Relaxed structures: Zr3TaC2N2

In Zr3TaC2N2, every Zr atom was replaced by Mo or Hf. Each began in the structure of Zr3TaC2N2, and the atoms and the lattice relaxed within its symmetry.

Mo3TaC2N2 (R-3m), unstable to distortion according to a learned potential, relaxed in PBEsol (VASP):
{"group": "R-3m", "cell": {"a": 3.027, "c": 31.112}, "sites": [["C", "6c", 0, 0, 0.1245], ["Mo", "3a", 0, 0, 0], ["Mo", "6c", 0, 0, 0.2472], ["N", "6c", 0, 0, 0.3735], ["Ta", "3b", 0, 0, 0.5]]}

Hf3TaC2N2 (R-3m), relaxed in PBEsol (VASP):
{"group": "R-3m", "cell": {"a": 3.188, "c": 31.203}, "sites": [["C", "6c", 0, 0, 0.1259], ["Hf", "3a", 0, 0, 0], ["Hf", "6c", 0, 0, 0.2487], ["N", "6c", 0, 0, 0.3744], ["Ta", "3b", 0, 0, 0.5]]}

Mo3TaC2N2 (R-3m), held on the lattice of Zr3TaC2N2, relaxed in r2SCAN (VASP):
{"group": "R-3m", "cell": {"a": 3.242, "c": 31.787}, "sites": [["C", "6c", 0, 0, 0.1245], ["Mo", "3a", 0, 0, 0], ["Mo", "6c", 0, 0, 0.2457], ["N", "6c", 0, 0, 0.3709], ["Ta", "3b", 0, 0, 0.5]]}

Mo3TaC2N2 (R-3m), held on the lattice of Zr3TaC2N2, relaxed in PBEsol (VASP):
{"group": "R-3m", "cell": {"a": 3.218, "c": 31.572}, "sites": [["C", "6c", 0, 0, 0.1242], ["Mo", "3a", 0, 0, 0], ["Mo", "6c", 0, 0, 0.2464], ["N", "6c", 0, 0, 0.3711], ["Ta", "3b", 0, 0, 0.5]]}
